Relaxed structures: Fm-3m YH2(111) on Fd-3m Ge(111)

9 cells of YH2(111) on 7 of Ge(111), with [01-1] along [2-31]; the film is strained by −3.9% and −3.9% in the plane and +1.5% along its normal. The learned potential PET-MAD placed the film on the substrate, for up to three pairs of terminations. DFT then relaxed up to 6 Å on each side of the interface, with the rest of the substrate held and the rest of the film rigid, and the same atoms of each slab alone.

The interface (98 Ge, 79 H and 36 Y atoms), relaxed in r2SCAN+rVV10:
213
Lattice="-2.0004 10.3944 0 -8.0016 -6.9296 0 0 0 48" pbc="T T F"
H -7.991 -2.309 6.614
H -3.99 -2.309 6.614
H -5.991 1.156 6.614
H -1.99 1.156 6.614
H -7.991 4.621 6.614
H -3.99 4.621 6.614
H -1.99 8.085 6.614
Ge -7.993 -2.308 8.156
Ge -3.992 -2.308 8.156
Ge -5.992 1.157 8.156
Ge -1.992 1.157 8.156
Ge -7.993 4.622 8.156
Ge -3.992 4.622 8.156
Ge -1.992 8.086 8.156
Ge -7.994 -4.618 8.935
Ge -5.993 -1.153 8.935
Ge -1.992 -1.153 8.935
Ge -7.994 2.312 8.935
Ge -3.993 2.312 8.935
Ge -5.993 5.776 8.935
Ge -1.992 5.776 8.935
Ge -7.994 -4.619 11.38
Ge -5.994 -1.154 11.38
Ge -1.993 -1.154 11.38
Ge -7.994 2.31 11.38
Ge -3.993 2.31 11.38
Ge -5.994 5.775 11.38
Ge -1.993 5.775 11.38
Ge -5.994 -3.464 12.202
Ge -7.995 0 12.202
Ge -3.994 0 12.202
Ge -9.995 3.465 12.202
Ge -5.994 3.465 12.202
Ge -1.994 3.465 12.202
Ge -3.994 6.93 12.202
Ge -6.001 -3.465 14.651
Ge -8.002 0 14.651
Ge -4.001 0 14.651
Ge 0 0 14.651
Ge -6.001 3.465 14.651
Ge -2 3.465 14.651
Ge -4.001 6.93 14.651
Ge -8.002 -2.31 15.468
Ge -4.001 -2.31 15.468
Ge -6.001 1.155 15.468
Ge -2 1.155 15.468
Ge -8.002 4.62 15.468
Ge -4.001 4.62 15.468
Ge -2 8.084 15.468
Ge -8.002 -2.31 17.918
Ge -4.001 -2.31 17.918
Ge -6.001 1.155 17.918
Ge -2 1.155 17.918
Ge -8.002 4.62 17.918
Ge -4.001 4.62 17.918
Ge -2 8.084 17.918
Ge -8.002 -4.62 18.734
Ge -6.001 -1.155 18.734
Ge -2 -1.155 18.734
Ge -8.002 2.31 18.734
Ge -4.001 2.31 18.734
Ge -6.001 5.775 18.734
Ge -2 5.775 18.734
Ge -8.002 -4.62 21.184
Ge -6.001 -1.155 21.184
Ge -2 -1.155 21.184
Ge -8.002 2.31 21.184
Ge -4.001 2.31 21.184
Ge -6.001 5.775 21.184
Ge -2 5.775 21.184
Ge -6.001 -3.465 22.001
Ge -8.002 0 22.001
Ge -4.001 0 22.001
Ge 0 0 22.001
Ge -6.001 3.465 22.001
Ge -2 3.465 22.001
Ge -4.001 6.93 22.001
Ge -8.019 -0.004 24.442
Ge -3.993 -0.031 24.442
Ge -5.982 3.469 24.444
Ge -6.012 -3.454 24.462
Ge -2.01 3.434 24.46
Ge -9.973 3.456 24.46
Ge -3.998 6.918 24.501
Ge -8.034 -2.303 25.244
Ge -5.997 1.142 25.197
Ge -1.993 1.104 25.241
Ge -7.965 4.629 25.248
Ge -4.012 -2.317 25.318
Ge -3.994 4.592 25.322
Ge -1.984 8.083 25.316
Ge -5.994 1.131 27.633
Ge -8.067 -2.358 27.682
Ge -1.938 1.087 27.678
Ge -7.989 4.672 27.689
Ge -4.018 -2.253 27.811
Ge -4.056 4.539 27.818
Ge -1.913 8.046 27.807
Ge -8.001 -4.641 28.564
Ge -6.169 -1.116 28.626
Ge -3.962 2.096 28.624
Ge -7.845 2.403 28.627
Ge -1.908 -1.21 28.698
Ge -2.064 5.701 28.696
Ge -6.013 5.841 28.704
H -7.303 -2.815 30.726
H -4.593 -0.433 30.717
H -8.024 0.67 30.715
H -1.938 1.92 30.717
H -5.352 3.096 30.685
H -8.725 4.205 30.712
Y -5.99 1.113 30.904
Y -3.991 6.874 31.125
Y -5.293 -2.381 31.159
Y -9.359 2.248 31.161
Y -3.319 3.442 31.175
Y -8.594 -1.248 31.265
Y -2.65 0.024 31.283
Y -6.723 4.537 31.279
Y -7.989 -4.673 31.444
H -2.654 5.365 31.846
H -5.966 6.483 31.873
H -3.346 8.785 31.855
H -3.349 -1.925 32.003
H -6.579 -0.8 32.029
H -4.053 1.545 32.032
H -7.345 2.563 32.028
H -4.685 4.91 31.999
H -1.931 7.26 32.002
H -6.004 -4.271 32.097
H -0.638 0.338 32.099
H -1.321 3.783 32.097
H -5.301 -2.357 33.422
H -5.991 1.098 33.386
H -9.331 2.232 33.424
H -3.336 3.427 33.429
H -3.988 6.875 33.373
H -8.661 -1.201 33.465
H -2.659 -0.064 33.475
H -6.649 4.567 33.472
H -7.989 -4.673 33.62
Y -6.003 -4.277 34.331
Y -3.329 -1.973 34.322
Y -6.641 -0.829 34.268
Y -0.638 0.335 34.33
Y -3.992 1.503 34.263
Y -7.335 2.634 34.26
Y -1.325 3.778 34.332
Y -4.657 4.943 34.314
Y -1.98 7.264 34.32
H -7.327 -2.733 35.1
H -4.649 -0.428 35.067
H -7.984 0.709 35.066
H -2.001 1.861 35.102
H -5.333 3.029 35.069
H -8.639 4.178 35.102
H -2.664 5.342 35.071
H -5.977 6.487 35.072
H -3.327 8.789 35.073
H -5.99 -4.289 36.514
H -3.323 -1.979 36.514
H -6.657 -0.824 36.514
H -0.655 0.331 36.514
H -3.99 1.486 36.514
H -7.324 2.641 36.514
H -1.322 3.796 36.514
H -4.656 4.951 36.514
H -1.989 7.261 36.514
Y -7.322 -2.748 37.315
Y -4.655 -0.438 37.315
Y -7.989 0.717 37.315
Y -1.987 1.872 37.315
Y -5.321 3.027 37.315
Y -8.655 4.181 37.315
Y -2.654 5.336 37.315
Y -5.988 6.491 37.315
Y -3.321 8.801 37.315
H -7.991 -4.672 38.149
H -5.323 -2.362 38.149
H -8.657 -1.207 38.149
H -2.656 -0.052 38.149
H -5.99 1.102 38.149
H -9.324 2.257 38.149
H -3.323 3.412 38.149
H -6.657 4.567 38.149
H -3.99 6.877 38.149
H -7.324 -2.747 39.586
H -4.657 -0.437 39.586
H -7.991 0.718 39.586
H -1.99 1.873 39.586
H -5.324 3.028 39.586
H -8.658 4.182 39.586
H -2.657 5.337 39.586
H -5.99 6.492 39.586
H -3.323 8.802 39.586
Y -7.988 -4.668 40.338
Y -5.321 -2.358 40.338
Y -8.655 -1.203 40.338
Y -2.654 -0.048 40.338
Y -5.988 1.107 40.338
Y -9.322 2.262 40.338
Y -3.321 3.417 40.338
Y -6.655 4.572 40.338
Y -3.987 6.882 40.338
H -5.991 -4.277 41.33
H -3.324 -1.967 41.33
H -6.658 -0.812 41.33
H -0.657 0.343 41.33
H -3.991 1.498 41.33
H -7.325 2.653 41.33
H -1.324 3.808 41.33
H -4.658 4.963 41.33
H -1.99 7.272 41.33

The strained slab of Fm-3m YH2(111) alone (72 H and 36 Y atoms), relaxed in r2SCAN+rVV10:
108
Lattice="-2.0004 10.3944 0 -8.0016 -6.9296 0 0 0 25.6" pbc="T T F"
H -7.32 -2.757 7.319
H -4.653 -0.447 7.319
H -7.987 0.708 7.319
H -1.986 1.863 7.319
H -5.32 3.018 7.319
H -8.654 4.173 7.319
H -2.653 5.328 7.319
H -5.987 6.483 7.319
H -3.319 8.793 7.319
Y -7.987 -4.68 8.323
Y -5.319 -2.371 8.323
Y -8.653 -1.216 8.323
Y -2.652 -0.061 8.323
Y -5.986 1.094 8.323
Y -9.32 2.249 8.323
Y -3.319 3.404 8.323
Y -6.653 4.559 8.323
Y -3.986 6.869 8.323
H -5.986 -4.295 9.021
H -3.319 -1.985 9.021
H -6.653 -0.831 9.021
H -0.652 0.324 9.021
H -3.986 1.479 9.021
H -7.32 2.634 9.021
H -1.319 3.789 9.021
H -4.652 4.944 9.021
H -1.985 7.254 9.021
H -7.985 -4.679 10.477
H -5.318 -2.369 10.477
H -8.652 -1.214 10.477
H -2.651 -0.059 10.477
H -5.985 1.096 10.477
H -9.319 2.251 10.477
H -3.318 3.406 10.477
H -6.652 4.561 10.477
H -3.984 6.87 10.477
Y -5.984 -4.292 11.287
Y -3.317 -1.982 11.287
Y -6.651 -0.827 11.287
Y -0.649 0.328 11.287
Y -3.984 1.483 11.287
Y -7.318 2.638 11.287
Y -1.316 3.793 11.287
Y -4.65 4.948 11.287
Y -1.983 7.257 11.287
H -7.317 -2.752 12.1
H -4.65 -0.442 12.1
H -7.984 0.713 12.1
H -1.983 1.868 12.1
H -5.317 3.023 12.1
H -8.651 4.178 12.1
H -2.65 5.333 12.1
H -5.984 6.488 12.1
H -3.316 8.798 12.1
H -5.986 -4.301 13.515
H -3.319 -1.991 13.515
H -6.653 -0.836 13.515
H -0.652 0.319 13.515
H -3.986 1.474 13.515
H -7.32 2.629 13.515
H -1.319 3.784 13.515
H -4.653 4.939 13.515
H -1.985 7.249 13.515
Y -7.318 -2.76 14.317
Y -4.651 -0.45 14.317
Y -7.985 0.704 14.317
Y -1.984 1.859 14.317
Y -5.318 3.014 14.317
Y -8.652 4.169 14.317
Y -2.651 5.324 14.317
Y -5.985 6.479 14.317
Y -3.317 8.789 14.317
H -7.987 -4.684 15.151
H -5.32 -2.375 15.151
H -8.654 -1.22 15.151
H -2.653 -0.065 15.151
H -5.987 1.09 15.151
H -9.321 2.245 15.151
H -3.319 3.4 15.151
H -6.653 4.555 15.151
H -3.986 6.865 15.151
H -7.321 -2.759 16.588
H -4.653 -0.449 16.588
H -7.987 0.705 16.588
H -1.986 1.86 16.588
H -5.32 3.015 16.588
H -8.654 4.17 16.588
H -2.653 5.325 16.588
H -5.987 6.48 16.588
H -3.32 8.79 16.588
Y -7.985 -4.68 17.34
Y -5.317 -2.37 17.34
Y -8.652 -1.215 17.34
Y -2.65 -0.06 17.34
Y -5.984 1.095 17.34
Y -9.318 2.25 17.34
Y -3.317 3.405 17.34
Y -6.651 4.559 17.34
Y -3.984 6.869 17.34
H -5.988 -4.289 18.332
H -3.321 -1.979 18.332
H -6.655 -0.824 18.332
H -0.653 0.331 18.332
H -3.987 1.486 18.332
H -7.321 2.641 18.332
H -1.32 3.795 18.332
H -4.654 4.95 18.332
H -1.987 7.26 18.332
